Relaxed point defects in Ga2SeTe (P63mc)

Each is one defect in a periodic cell, named by the atoms that it adds and removes. Nearby atoms may have rearranged, and its site needn't be the most stable one. Unless it was free, the lattice is the bulk crystal's, which may come from another functional.

Ga in place of one Te atom (Ga29Se14Te13, charge +2, atomic moments summing to 0.6 μB), loosely relaxed in r2SCAN+rVV10:
56
Lattice="7.8379 6.7879 0 -1.9595 10.1818 0 0 0 16.524" pbc="T T T"
Se 3.944 4.565 1.737
Se 1.967 7.935 1.736
Se 3.894 11.338 1.733
Se 5.893 14.701 1.735
Se 0.011 4.473 1.847
Se -0.055 11.365 1.827
Se 5.942 7.978 1.86
Ga 5.906 5.632 2.861
Ga 2.001 5.693 2.861
Ga -0.012 9.025 2.856
Ga 3.871 9.11 2.862
Ga 1.968 12.508 2.855
Ga 5.828 12.455 2.856
Ga 0.009 2.281 3.09
Ga 1.945 5.677 5.299
Ga 5.872 5.686 5.299
Ga -0.015 9.092 5.293
Ga 3.913 9.085 5.302
Ga 1.943 12.469 5.296
Ga 5.867 12.464 5.294
Ga -0.003 2.292 5.497
Te 3.922 4.545 6.612
Te 1.959 7.945 6.603
Te 3.921 11.344 6.625
Te 5.884 14.728 6.61
Te -0.003 4.606 6.678
Te 5.836 7.916 6.672
Te 0.051 11.311 6.681
Se -0.019 2.265 9.887
Se 5.893 5.645 10.135
Se 1.926 5.652 10.126
Se 3.887 9.042 10.142
Se -0.027 9.061 10.149
Se 5.825 12.419 10.143
Se 1.931 12.477 10.17
Ga -0.026 4.444 11.097
Ga 5.942 7.948 11.081
Ga -0.086 11.369 11.115
Ga 3.919 4.569 11.236
Ga 1.937 7.908 11.205
Ga 5.885 14.67 11.237
Ga 3.875 11.296 11.255
Ga 6.233 8.065 13.546
Ga 1.59 1.397 13.595
Ga -0.017 4.103 13.557
Ga 1.925 7.893 13.64
Ga 3.953 4.643 13.67
Ga 3.801 11.261 13.689
Ga 5.968 14.618 13.67
Te 1.81 5.531 14.931
Te 6.016 5.748 14.944
Te 4.059 8.918 14.914
Te -0.018 9.199 14.934
Te 5.915 12.246 14.938
Te 1.813 12.519 14.943
Ga -0.052 2.261 16.353

Ga in place of one Te atom (Ga29Se14Te13, charge -2, atomic moments summing to 0.6 μB), loosely relaxed in r2SCAN+rVV10:
56
Lattice="7.8379 6.7879 0 -1.9595 10.1818 0 0 0 16.524" pbc="T T T"
Se 0.034 4.508 1.811
Se 3.96 4.514 1.822
Se 1.988 7.9 1.822
Se 5.907 7.898 1.823
Se 0.039 11.297 1.829
Se 3.955 11.302 1.825
Se 5.91 14.697 1.821
Ga 0.02 2.247 2.905
Ga 1.985 5.636 2.919
Ga 5.9 5.634 2.928
Ga 0.021 9.028 2.919
Ga 3.934 9.034 2.92
Ga 1.993 12.433 2.922
Ga 5.903 12.434 2.92
Ga 0.019 2.264 5.346
Ga 5.897 5.65 5.365
Ga 1.991 5.654 5.356
Ga 0.014 9.049 5.357
Ga 3.936 9.055 5.356
Ga 5.897 12.447 5.36
Ga 1.984 12.451 5.36
Te 0.037 4.525 6.686
Te 3.953 4.521 6.714
Te 1.99 7.916 6.692
Te 5.908 7.919 6.686
Te 0.03 11.314 6.687
Te 3.949 11.311 6.702
Te 5.91 14.707 6.71
Se -0.027 2.253 9.959
Se 1.914 5.646 10.088
Se 5.851 5.699 10.096
Se -0.045 9.08 10.098
Se 3.849 9.075 10.064
Se 1.929 12.49 10.084
Se 5.83 12.452 10.097
Ga -0.037 4.449 11.205
Ga 3.913 4.557 11.192
Ga 1.915 7.917 11.16
Ga 5.889 7.996 11.224
Ga 3.864 11.328 11.179
Ga 5.854 14.725 11.185
Ga -0.043 11.376 11.297
Ga -0.14 3.957 13.627
Ga 3.924 4.61 13.633
Ga 1.88 7.869 13.585
Ga 3.838 11.317 13.618
Ga 5.852 14.735 13.62
Ga 6.169 8.36 13.67
Ga 1.595 1.484 13.764
Te 1.79 5.54 14.83
Te 5.896 5.857 14.844
Te -0.022 9.14 14.848
Te 5.866 12.409 14.842
Te 3.846 9.015 14.873
Te 1.938 12.51 14.917
Ga -0.031 2.196 15.617

Ga in place of one Se atom (Ga29Se13Te14, charge +3), relaxed in r2SCAN+rVV10:
56
Lattice="7.8379 6.7879 0 -1.9595 10.1818 0 0 0 16.524" pbc="T T T"
Se 0.059 4.506 1.853
Se 3.981 4.485 1.907
Se 2.026 7.866 1.92
Se 5.923 7.853 1.855
Se 0.083 11.255 1.868
Se 3.98 11.261 1.916
Se 5.942 14.645 1.918
Ga 0.049 2.223 2.854
Ga 2 5.596 2.984
Ga 5.934 5.616 2.982
Ga 0.05 9.008 2.974
Ga 3.987 8.993 2.98
Ga 2.005 12.403 2.976
Ga 5.938 12.38 2.993
Ga 0.048 2.237 5.267
Ga 2.051 5.607 5.427
Ga 5.97 5.57 5.424
Ga 0.039 8.913 5.407
Ga 3.928 9.042 5.428
Ga 5.887 12.369 5.444
Ga 2.062 12.473 5.414
Te 0.047 11.267 6.646
Te 5.998 7.9 6.724
Te 0.075 4.418 6.762
Te 4.004 4.503 6.785
Te 2.023 7.857 6.768
Te 3.953 11.265 6.791
Te 5.946 14.626 6.782
Ga 0.213 2.066 8.701
Se 1.851 5.675 10.031
Se 5.769 5.698 10.036
Se -0.088 9.083 10
Se 3.853 9.074 10.02
Se 1.926 12.491 10.022
Se 5.836 12.506 10.025
Ga 1.876 7.971 11.134
Ga 0.07 11.289 11.11
Ga 3.805 4.535 11.177
Ga 3.907 11.345 11.159
Ga 5.788 14.803 11.165
Ga 5.496 7.78 11.292
Ga -0.084 5.019 11.351
Ga 3.838 4.589 13.61
Ga 1.898 7.97 13.576
Ga -0.124 11.403 13.559
Ga 3.863 11.376 13.588
Ga 5.793 14.749 13.599
Ga 5.827 7.992 13.698
Ga -0.076 4.61 13.751
Te -0.082 9.129 14.85
Te 5.795 5.706 14.932
Te 3.821 9.126 14.915
Te 1.855 12.486 14.866
Te -0.065 2.326 14.962
Te 1.91 5.751 14.971
Te 5.758 12.524 14.977

Ga in place of one Se atom (Ga29Se13Te14, charge +5), relaxed in r2SCAN+rVV10:
56
Lattice="7.8379 6.7879 0 -1.9595 10.1818 0 0 0 16.524" pbc="T T T"
Se 0.042 4.559 1.734
Se 2.004 7.961 1.743
Se 5.933 7.963 1.723
Se 0.039 11.351 1.727
Se 5.926 14.749 1.749
Se 3.967 4.567 1.762
Se 3.958 11.356 1.753
Ga 0.038 2.308 2.795
Ga 1.986 5.702 2.795
Ga 5.919 5.717 2.8
Ga 0.036 9.102 2.799
Ga 3.962 9.091 2.79
Ga 1.982 12.487 2.8
Ga 5.916 12.492 2.796
Ga 0.028 2.223 5.226
Ga 1.98 5.614 5.23
Ga 5.911 5.632 5.235
Ga 0.032 9.019 5.236
Ga 3.954 9.005 5.228
Ga 1.976 12.398 5.236
Ga 5.903 12.399 5.23
Te 0.012 4.568 6.644
Te 3.935 4.574 6.629
Te 1.982 7.967 6.636
Te 3.931 11.356 6.64
Te 5.896 14.75 6.636
Te 5.902 7.979 6.652
Te 0.003 11.369 6.655
Se 1.922 5.628 10.03
Se 5.862 12.457 10.046
Se 5.806 5.625 10.059
Se -0.052 9.034 10.058
Se 3.865 9.017 10.101
Se 1.955 12.413 10.07
Ga 3.858 4.476 11.193
Ga 1.889 7.876 11.196
Ga 3.957 11.302 11.198
Ga 5.822 14.736 11.193
Ga -0.024 4.902 11.258
Ga 5.512 7.697 11.284
Ga 0.308 11.111 11.274
Ga -0.03 2.231 12.002
Ga 3.887 4.506 13.622
Ga 1.912 7.879 13.647
Ga 3.912 11.317 13.628
Ga 5.852 14.683 13.626
Ga -0.002 4.675 13.736
Ga 5.715 7.813 13.762
Ga 0.134 11.175 13.757
Te -0.026 2.24 14.822
Te 1.985 5.649 15.034
Te 5.846 5.58 15.008
Te -0.056 8.966 15.038
Te 3.833 9.072 14.979
Te 5.824 12.44 15.007
Te 1.965 12.456 15.002

Ga in place of one Se atom (Ga29Se13Te14, charge +2, atomic moments summing to 0.6 μB), relaxed in r2SCAN+rVV10:
56
Lattice="7.8379 6.7879 0 -1.9595 10.1818 0 0 0 16.524" pbc="T T T"
Se 0.065 4.502 1.838
Se 5.926 7.862 1.846
Se 3.99 4.476 1.87
Se 2.025 7.869 1.871
Se 0.086 11.262 1.855
Se 3.989 11.263 1.868
Se 5.954 14.651 1.873
Ga 0.052 2.224 2.862
Ga 2.015 5.603 2.95
Ga 0.057 9.008 2.948
Ga 5.942 5.609 2.95
Ga 3.972 9.001 2.952
Ga 2.023 12.399 2.95
Ga 5.937 12.389 2.961
Ga 0.038 2.233 5.28
Ga 2.057 5.615 5.388
Ga 5.955 5.578 5.387
Ga 0.046 8.939 5.386
Ga 3.948 9.038 5.395
Ga 5.893 12.384 5.407
Ga 2.064 12.458 5.392
Te 0.052 11.278 6.647
Te 0.082 4.453 6.707
Te 2.031 7.867 6.734
Te 5.971 7.88 6.694
Te 5.942 14.641 6.747
Te 4.002 4.497 6.754
Te 3.965 11.266 6.766
Ga 0.221 2.119 8.777
Se -0.1 9.093 10.034
Se 1.855 5.681 10.071
Se 5.786 5.705 10.066
Se 3.848 9.075 10.076
Se 1.916 12.496 10.06
Se 5.842 12.486 10.081
Ga -0.179 11.444 11.069
Ga 3.822 4.526 11.181
Ga 1.834 8.005 11.168
Ga 3.862 11.364 11.189
Ga 5.819 14.798 11.18
Ga 5.511 7.777 11.343
Ga -0.061 4.935 11.367
Ga -0.076 11.36 13.549
Ga 3.846 4.573 13.611
Ga 1.872 7.975 13.607
Ga 3.849 11.369 13.616
Ga 5.819 14.745 13.614
Ga -0.063 4.541 13.77
Ga 5.854 7.985 13.752
Te 5.803 5.678 14.946
Te -0.085 9.115 14.924
Te 3.821 9.108 14.934
Te 1.864 12.49 14.912
Te -0.031 2.287 15.022
Te 1.908 5.734 14.961
Te 5.778 12.502 14.968

Ga in place of one Se atom (Ga29Se13Te14, charge +4, atomic moments summing to 0.7 μB), relaxed in r2SCAN+rVV10:
56
Lattice="7.8379 6.7879 0 -1.9595 10.1818 0 0 0 16.524" pbc="T T T"
Se 0.039 4.536 1.717
Se 2.001 7.942 1.739
Se 5.927 7.948 1.717
Se 0.032 11.342 1.734
Se 3.954 11.339 1.743
Se 3.965 4.542 1.762
Se 5.924 14.729 1.763
Ga 0.026 2.291 2.814
Ga 1.979 5.676 2.803
Ga 5.91 5.7 2.819
Ga 0.036 9.087 2.818
Ga 3.959 9.073 2.802
Ga 1.98 12.462 2.826
Ga 5.917 12.462 2.808
Ga 0.029 2.254 5.246
Ga 1.994 5.655 5.24
Ga 3.962 9.051 5.244
Ga 5.91 12.442 5.247
Ga 5.915 5.662 5.255
Ga 0.035 9.061 5.257
Ga 1.976 12.437 5.264
Te 0.021 4.554 6.617
Te 3.941 4.561 6.621
Te 1.986 7.956 6.614
Te 5.905 7.957 6.641
Te 0.005 11.349 6.65
Te 3.936 11.348 6.624
Te 5.902 14.739 6.625
Se 1.918 5.633 10.034
Se -0.062 9.045 10.046
Se 5.851 12.472 10.045
Se 5.801 5.636 10.06
Se 3.847 9.024 10.096
Se 1.945 12.414 10.071
Ga 3.855 4.477 11.193
Ga -0.037 4.899 11.248
Ga 1.871 7.888 11.194
Ga 3.946 11.307 11.194
Ga 5.823 14.748 11.194
Ga 5.524 7.727 11.26
Ga 0.271 11.129 11.265
Ga -0.025 2.242 11.959
Ga 3.888 4.497 13.625
Ga 1.919 7.877 13.649
Ga 3.9 11.329 13.629
Ga 5.858 14.68 13.632
Ga 0.004 4.672 13.729
Ga 5.723 7.816 13.744
Ga 0.176 11.16 13.741
Te -0.007 2.23 14.793
Te 1.986 5.643 15.036
Te 5.844 5.586 15
Te -0.047 8.964 15.047
Te 3.846 9.078 14.974
Te 5.827 12.426 15.006
Te 1.969 12.46 15.035

Te in place of one Ga atom (Ga27Se14Te15, charge +1), loosely relaxed in r2SCAN+rVV10:
56
Lattice="7.8379 6.7879 0 -1.9595 10.1818 0 0 0 16.524" pbc="T T T"
Se 3.942 4.54 1.806
Se 0.025 4.652 1.799
Se 1.992 7.892 1.837
Se 5.842 7.867 1.818
Se 0.118 11.25 1.788
Se 3.951 11.346 1.818
Se 5.897 14.708 1.925
Ga 0.042 2.345 2.359
Ga 3.886 9.098 2.894
Ga 2.005 12.491 2.908
Ga 5.873 5.598 3.02
Ga 2.036 5.66 3.005
Ga 0.034 8.984 3.009
Ga 5.847 12.45 3.039
Te 0.055 1.161 4.771
Ga 3.859 9.109 5.315
Ga 2.012 12.486 5.344
Ga 1.884 5.526 5.439
Ga 5.787 5.54 5.47
Ga 0.114 8.886 5.464
Ga 5.946 12.368 5.478
Te 5.855 7.954 6.638
Te 0.085 11.259 6.701
Te 3.882 11.297 6.741
Te -0.005 4.447 6.781
Te 3.874 4.448 6.821
Te 2.104 7.803 6.758
Te 5.891 14.68 6.755
Se -0.025 2.258 10.087
Se 1.932 5.662 10.1
Se 5.849 5.672 10.081
Se -0.02 9.066 10.078
Se 3.91 9.054 10.089
Se 1.918 12.439 10.089
Se 5.843 12.448 10.079
Ga -0.027 4.524 11.173
Ga 3.901 4.532 11.179
Ga 1.95 7.928 11.178
Ga 5.876 7.925 11.194
Ga -0.023 11.312 11.195
Ga 3.903 11.32 11.18
Ga 5.864 14.712 11.164
Ga -0.013 4.537 13.606
Ga 3.914 4.522 13.61
Ga 1.946 7.926 13.609
Ga 5.863 7.916 13.623
Ga -0.003 11.303 13.625
Ga 3.899 11.313 13.611
Ga 5.869 14.714 13.598
Te -0.019 2.272 14.936
Te 1.943 5.662 14.924
Te 5.862 5.654 14.939
Te -0.027 9.044 14.946
Te 3.891 9.055 14.941
Te 1.937 12.452 14.943
Te 5.85 12.454 14.924

Te in place of one Ga atom (Ga27Se14Te15, charge +3), loosely relaxed in r2SCAN+rVV10:
56
Lattice="7.8379 6.7879 0 -1.9595 10.1818 0 0 0 16.524" pbc="T T T"
Se 0.063 4.606 1.828
Se 5.854 7.845 1.827
Se 0.155 11.237 1.796
Se 3.972 4.527 1.856
Se 2.029 7.89 1.867
Se 3.98 11.295 1.862
Se 5.916 14.662 1.86
Ga 0.067 2.237 2.27
Ga 0.034 8.972 2.928
Ga 2.045 12.469 2.94
Ga 5.929 5.596 2.972
Ga 2.045 5.658 2.984
Ga 3.928 9.064 2.976
Ga 5.885 12.423 2.987
Te -0.026 2.303 5.313
Ga 5.897 5.596 5.414
Ga 2.021 5.672 5.43
Ga 0.021 8.987 5.359
Ga 3.896 9.076 5.422
Ga 2.051 12.489 5.38
Ga 5.853 12.471 5.438
Te 3.952 4.522 6.809
Te 1.976 7.93 6.8
Te 0.114 11.271 6.752
Te 3.939 11.302 6.817
Te 5.925 14.724 6.787
Te 0.035 4.624 6.9
Te 5.84 7.863 6.868
Se -0.043 2.27 10.054
Se 1.883 5.656 10.056
Se 5.833 5.697 10.053
Se 3.888 9.04 10.061
Se -0.034 9.085 10.053
Se 1.9 12.445 10.051
Se 5.853 12.447 10.053
Ga 3.883 4.532 11.125
Ga 1.92 7.926 11.142
Ga 3.885 11.32 11.128
Ga 5.857 14.723 11.128
Ga -0.043 4.513 11.181
Ga 5.863 7.94 11.182
Ga -0.045 11.332 11.177
Ga -0.031 4.537 13.612
Ga 3.888 4.537 13.574
Ga 1.929 7.912 13.584
Ga 5.844 7.924 13.613
Ga -0.03 11.315 13.609
Ga 3.892 11.307 13.569
Ga 5.849 14.712 13.573
Te -0.041 2.272 14.932
Te 1.928 5.663 14.912
Te 5.84 5.651 14.902
Te -0.041 9.045 14.902
Te 3.865 9.06 14.907
Te 1.933 12.457 14.887
Te 5.824 12.456 14.898

Te in place of one Ga atom (Ga27Se14Te15, charge -1), relaxed in r2SCAN+rVV10:
56
Lattice="7.8379 6.7879 0 -1.9595 10.1818 0 0 0 16.524" pbc="T T T"
Se 0.059 4.871 1.573
Se 0.618 11.041 1.579
Se 3.902 4.39 1.818
Se 5.48 7.78 1.842
Se 5.822 14.785 1.825
Se 2.005 7.864 1.883
Se 4.111 11.328 1.878
Ga 1.934 5.582 2.849
Ga 6.068 12.489 2.85
Te 0.03 1.527 2.936
Ga 5.768 5.573 2.927
Ga 0.015 9.035 2.856
Ga 2.105 12.365 2.918
Ga 3.787 9.116 2.996
Ga 1.964 5.602 5.283
Ga -0.002 9.032 5.29
Ga 1.973 12.413 5.343
Ga 5.914 12.44 5.281
Ga 5.829 5.618 5.35
Ga 3.882 9.068 5.409
Ga -0.052 2.147 5.481
Te 0.009 4.486 6.65
Te 5.888 14.698 6.644
Te 3.891 4.473 6.693
Te 1.939 7.857 6.667
Te 0.052 11.251 6.707
Te 3.967 11.339 6.697
Te 5.798 7.843 6.757
Se -0.021 2.264 10.14
Se 1.926 5.652 10.13
Se 5.86 5.66 10.129
Se 3.891 9.047 10.13
Se -0.025 9.052 10.137
Se 1.931 12.44 10.123
Se 5.858 12.443 10.13
Ga -0.015 4.525 11.247
Ga 3.907 4.525 11.208
Ga 1.944 7.913 11.227
Ga 5.867 7.921 11.237
Ga -0.011 11.311 11.241
Ga 3.902 11.312 11.217
Ga 5.865 14.702 11.228
Ga 3.911 4.534 13.63
Ga 3.911 11.318 13.643
Ga -0.005 4.524 13.685
Ga 1.958 7.911 13.657
Ga 5.875 7.927 13.671
Ga -0.009 11.304 13.675
Ga 5.864 14.702 13.656
Te -0.015 2.258 15.019
Te 1.964 5.658 14.985
Te 5.854 5.656 14.977
Te -0.022 9.032 14.981
Te 3.895 9.062 14.984
Te 5.846 12.446 14.985
Te 1.949 12.463 14.96

Te in place of one Ga atom (Ga27Se14Te15, charge -3), loosely relaxed in r2SCAN+rVV10:
56
Lattice="7.8379 6.7879 0 -1.9595 10.1818 0 0 0 16.524" pbc="T T T"
Se 0.507 11.047 1.248
Se 5.391 7.649 1.26
Se 0.01 4.859 1.382
Se 3.894 4.426 1.908
Se 4.057 11.333 1.916
Se 5.843 14.829 1.896
Se 1.929 7.904 1.962
Ga 1.83 5.56 2.772
Ga 5.849 5.896 2.813
Ga 4.053 8.953 2.769
Ga -0.034 9.292 2.798
Ga 1.828 12.309 2.78
Ga 6.086 12.439 2.781
Te -0.004 1.904 3.593
Ga 1.832 5.547 5.215
Ga 5.841 5.814 5.244
Ga 4.089 8.955 5.222
Ga 0.01 9.25 5.235
Ga 1.819 12.332 5.225
Ga 6.026 12.41 5.214
Ga -0.002 2.167 6.02
Te 3.975 11.309 6.44
Te 3.892 4.469 6.474
Te 1.982 7.889 6.451
Te 5.891 14.751 6.466
Te -0.006 4.629 6.899
Te 5.705 7.792 7.008
Te 0.194 11.214 7.013
Se 1.951 5.687 10.131
Se 5.877 5.678 10.146
Se 3.896 9.081 10.144
Se 1.947 12.479 10.136
Se 5.866 12.454 10.126
Se -0.014 2.291 10.192
Se -0.011 9.054 10.154
Ga 3.921 4.556 11.23
Ga 1.964 7.935 11.246
Ga 3.909 11.345 11.232
Ga 5.872 14.704 11.232
Ga 0.006 4.572 11.269
Ga 5.858 7.941 11.266
Ga 0.012 11.322 11.257
Ga 3.918 4.555 13.646
Ga 3.908 11.347 13.65
Ga 5.872 14.704 13.644
Ga 0.01 4.561 13.713
Ga 1.966 7.929 13.673
Ga 5.864 7.951 13.704
Ga 0.002 11.315 13.694
Te -0.007 2.281 15.024
Te 1.983 5.686 15.024
Te 5.88 5.654 14.974
Te -0.024 9.033 14.986
Te 3.882 9.108 15
Te 1.956 12.49 14.982
Te 5.842 12.467 15.006

Te in place of one Ga atom (Ga27Se14Te15, charge -5), loosely relaxed in r2SCAN+rVV10:
56
Lattice="7.8379 6.7879 0 -1.9595 10.1818 0 0 0 16.524" pbc="T T T"
Se 5.353 7.613 1.326
Se 0.545 11.013 1.319
Se 0.018 4.899 1.463
Se 3.875 4.392 1.944
Se 5.83 14.828 1.947
Se 1.923 7.886 2.022
Se 4.071 11.326 1.965
Ga 5.81 5.858 2.849
Ga 4.036 8.937 2.81
Ga 1.847 12.285 2.837
Ga 1.836 5.552 2.851
Ga -0.036 9.28 2.853
Ga 6.088 12.441 2.85
Te 0.012 1.987 3.64
Ga 1.847 5.535 5.291
Ga 5.841 5.811 5.281
Ga 4.091 8.95 5.256
Ga 0.002 9.245 5.28
Ga 1.826 12.315 5.274
Ga 6.019 12.412 5.279
Ga -0.006 2.191 6.081
Te 3.919 4.454 6.525
Te 1.98 7.901 6.492
Te 3.975 11.288 6.492
Te 5.886 14.754 6.516
Te -0.01 4.657 6.983
Te 5.7 7.792 7.049
Te 0.193 11.204 7.062
Se 5.442 12.636 9.834
Se 2.336 5.835 9.852
Se -0.034 2.411 10.148
Se 5.937 5.791 10.217
Se -0.002 9.055 10.19
Se 3.967 9.173 10.162
Se 1.83 12.487 10.194
Ga 2.047 7.917 11.121
Ga 3.959 4.633 11.17
Ga -0.007 5.246 11.172
Ga 3.863 11.428 11.182
Ga 5.879 14.661 11.156
Ga 5.966 8.08 11.29
Ga -0.153 11.427 11.268
Ga 0.02 4.221 13.545
Ga 1.959 7.777 13.535
Ga 3.885 4.522 13.579
Ga 3.942 11.31 13.59
Ga 5.913 14.529 13.561
Ga 5.965 7.939 13.731
Ga -0.122 11.273 13.709
Te 5.906 5.553 14.866
Te 0.007 8.919 14.88
Te 3.854 9.025 14.883
Te 1.934 12.425 14.876
Te 1.942 5.59 14.96
Te 5.892 12.341 14.979
Te -0.004 2.097 15.302

Te in place of one Ga atom (Ga27Se14Te15, charge +2, atomic moments summing to 0.6 μB), loosely relaxed in r2SCAN+rVV10:
56
Lattice="7.8379 6.7879 0 -1.9595 10.1818 0 0 0 16.524" pbc="T T T"
Se 3.943 4.55 1.826
Se 0.031 4.665 1.783
Se 5.837 7.868 1.815
Se 0.13 11.25 1.776
Se 3.957 11.344 1.836
Se 1.989 7.894 1.854
Se 5.897 14.703 1.937
Ga 0.046 2.347 2.292
Ga 3.887 9.097 2.913
Ga 2.006 12.496 2.914
Ga 5.879 5.607 3.026
Ga 2.028 5.664 3.002
Ga 0.03 8.996 3.011
Ga 5.859 12.444 3.031
Te 0.057 1.208 4.748
Ga 3.868 9.08 5.339
Ga 1.911 5.521 5.443
Ga 2.015 12.493 5.352
Ga 5.807 5.544 5.48
Ga 0.113 8.901 5.469
Ga 5.92 12.36 5.474
Te 5.894 7.976 6.669
Te 0.071 11.291 6.713
Te -0.001 4.478 6.843
Te 3.892 4.465 6.846
Te 2.086 7.807 6.791
Te 3.872 11.292 6.76
Te 5.904 14.678 6.782
Se -0.033 2.254 10.095
Se 1.915 5.643 10.098
Se 5.849 5.665 10.071
Se 3.9 9.04 10.088
Se -0.024 9.062 10.074
Se 1.912 12.434 10.082
Se 5.852 12.435 10.077
Ga 5.862 14.709 11.149
Ga -0.032 4.511 11.182
Ga 3.902 4.524 11.166
Ga 1.938 7.916 11.162
Ga 5.869 7.914 11.188
Ga -0.03 11.312 11.189
Ga 3.896 11.311 11.159
Ga -0.014 4.533 13.616
Ga 3.911 4.522 13.602
Ga 1.944 7.914 13.601
Ga 5.862 7.909 13.619
Ga -0.007 11.304 13.62
Ga 3.906 11.313 13.6
Ga 5.864 14.707 13.59
Te -0.024 2.266 14.931
Te 5.858 5.649 14.927
Te 1.944 5.66 14.918
Te -0.03 9.04 14.92
Te 3.888 9.054 14.916
Te 1.939 12.447 14.923
Te 5.847 12.453 14.915

Te in place of one Ga atom (Ga27Se14Te15, charge -2, atomic moments summing to 0.6 μB), relaxed in r2SCAN+rVV10:
56
Lattice="7.8379 6.7879 0 -1.9595 10.1818 0 0 0 16.524" pbc="T T T"
Se 0.494 11.079 1.364
Se 0.021 4.851 1.463
Se 5.515 7.75 1.473
Se 3.895 4.426 1.856
Se 1.969 7.905 1.917
Se 4.064 11.334 1.884
Se 5.841 14.826 1.875
Ga 1.865 5.581 2.788
Ga 5.799 5.784 2.844
Ga 3.976 9.006 2.842
Ga -0.002 9.21 2.823
Ga 1.94 12.326 2.812
Ga 6.067 12.475 2.793
Te 0.058 1.733 3.419
Ga 1.887 5.579 5.229
Ga 5.971 12.437 5.225
Ga 5.833 5.759 5.278
Ga 4.014 9.012 5.287
Ga 0.014 9.179 5.263
Ga 1.876 12.367 5.259
Ga -0.025 2.175 5.884
Te 3.894 4.475 6.54
Te 1.977 7.886 6.523
Te 3.967 11.334 6.527
Te 5.889 14.743 6.517
Te -0.007 4.609 6.806
Te 5.729 7.821 6.935
Te 0.148 11.238 6.925
Se 1.942 5.684 10.128
Se 5.868 5.678 10.134
Se -0.022 9.063 10.145
Se 3.888 9.081 10.133
Se 1.941 12.474 10.127
Se 5.858 12.461 10.118
Se -0.021 2.29 10.168
Ga -0.005 4.567 11.25
Ga 3.916 4.553 11.219
Ga 1.954 7.938 11.237
Ga 5.854 7.941 11.245
Ga 0.002 11.328 11.245
Ga 3.905 11.344 11.222
Ga 5.866 14.711 11.229
Ga 3.915 4.555 13.638
Ga 3.908 11.344 13.643
Ga 5.865 14.712 13.648
Ga 0.003 4.556 13.689
Ga 1.961 7.932 13.664
Ga 5.861 7.951 13.68
Ga -0.007 11.321 13.679
Te -0.017 2.284 15.006
Te 1.972 5.682 14.998
Te 5.864 5.669 14.971
Te -0.026 9.044 14.978
Te 3.883 9.098 14.989
Te 1.949 12.486 14.966
Te 5.844 12.466 14.99

Se in place of one Ga atom (Ga27Se15Te14, charge +1), loosely relaxed in r2SCAN+rVV10:
56
Lattice="7.8379 6.7879 0 -1.9595 10.1818 0 0 0 16.524" pbc="T T T"
Se 3.955 4.504 1.795
Se 0.028 4.576 1.843
Se 1.948 7.923 1.828
Se 5.819 7.874 1.829
Se 5.933 14.681 1.802
Se 0.087 11.271 1.905
Se 3.942 11.305 1.938
Ga 0.038 2.226 2.518
Ga 5.92 5.58 2.875
Ga 2.04 5.678 2.898
Ga -0.012 8.975 3.035
Ga 3.849 9.047 3.012
Ga 2.009 12.502 3.046
Ga 5.863 12.48 3.016
Se 6.852 9.582 4.746
Ga 5.944 5.559 5.306
Ga 2.045 5.672 5.324
Ga 3.731 8.997 5.455
Ga -0.055 9.169 5.472
Ga 1.912 12.474 5.482
Ga 5.844 12.535 5.462
Te 0.07 4.392 6.539
Te 5.935 7.919 6.542
Te 3.913 11.281 6.747
Te -0.07 11.431 6.718
Te 3.984 4.619 6.762
Te 1.818 7.854 6.806
Te 5.875 14.745 6.829
Se -0.024 2.27 10.089
Se 1.925 5.647 10.084
Se 5.862 5.681 10.09
Se 3.908 9.046 10.074
Se -0.015 9.059 10.094
Se 5.865 12.446 10.075
Se 1.949 12.456 10.08
Ga -0.019 4.522 11.189
Ga 3.912 4.528 11.177
Ga 1.955 7.917 11.174
Ga 5.874 7.934 11.195
Ga -0.004 11.327 11.173
Ga 3.913 11.315 11.169
Ga 5.875 14.71 11.177
Ga -0.006 4.53 13.618
Ga 3.916 4.53 13.611
Ga 1.961 7.911 13.608
Ga 5.88 7.922 13.623
Ga 0 11.312 13.603
Ga 3.92 11.311 13.605
Ga 5.868 14.703 13.61
Te -0.005 2.268 14.944
Te 1.947 5.655 14.94
Te 5.865 5.66 14.94
Te -0.015 9.052 14.922
Te 3.904 9.054 14.936
Te 1.947 12.446 14.927
Te 5.86 12.443 14.939

Se in place of one Ga atom (Ga27Se15Te14, charge -1), relaxed in r2SCAN+rVV10:
56
Lattice="7.8379 6.7879 0 -1.9595 10.1818 0 0 0 16.524" pbc="T T T"
Se 5.655 7.816 1.57
Se -0.068 4.56 1.731
Se 0.042 11.285 1.713
Se 3.875 4.468 1.874
Se 1.888 7.879 1.896
Se 3.86 11.382 1.908
Se 5.913 14.743 1.937
Ga -0.198 2.194 2.388
Ga 5.832 5.665 2.918
Ga 3.857 9.054 2.851
Ga 1.909 5.584 2.987
Ga 5.867 12.446 3.013
Ga -0.01 9.138 3.076
Ga 1.839 12.441 3.056
Se 0.242 1.538 4.595
Ga 5.91 5.708 5.341
Ga 4.009 9.102 5.261
Ga 1.894 5.532 5.429
Ga 6.049 12.399 5.446
Ga 0.133 9.233 5.538
Ga 1.863 12.392 5.53
Te 6.219 8.116 6.364
Te 2.161 7.852 6.624
Te 3.999 11.318 6.633
Te 5.939 14.744 6.631
Te 4 4.565 6.698
Te 0.052 4.542 6.892
Te 0.273 11.222 7.193
Se -0.044 2.282 10.14
Se 1.949 5.678 10.108
Se 5.861 5.702 10.101
Se -0.029 9.048 10.124
Se 3.903 9.074 10.097
Se 1.949 12.494 10.13
Se 5.845 12.468 10.089
Ga -0.017 4.563 11.187
Ga 3.921 4.57 11.209
Ga 1.958 7.932 11.192
Ga 5.847 7.944 11.231
Ga -0.006 11.327 11.186
Ga 3.911 11.341 11.194
Ga 5.855 14.718 11.197
Ga 3.904 4.544 13.631
Ga -0.02 4.565 13.62
Ga 1.932 7.93 13.621
Ga -0.004 11.314 13.615
Ga 3.893 11.338 13.621
Ga 5.857 14.713 13.622
Ga 5.829 7.93 13.659
Te -0.025 2.283 14.922
Te 1.936 5.675 14.965
Te 5.856 5.658 14.966
Te -0.036 9.062 14.957
Te 3.854 9.087 14.963
Te 1.924 12.464 14.957
Te 5.839 12.461 14.965
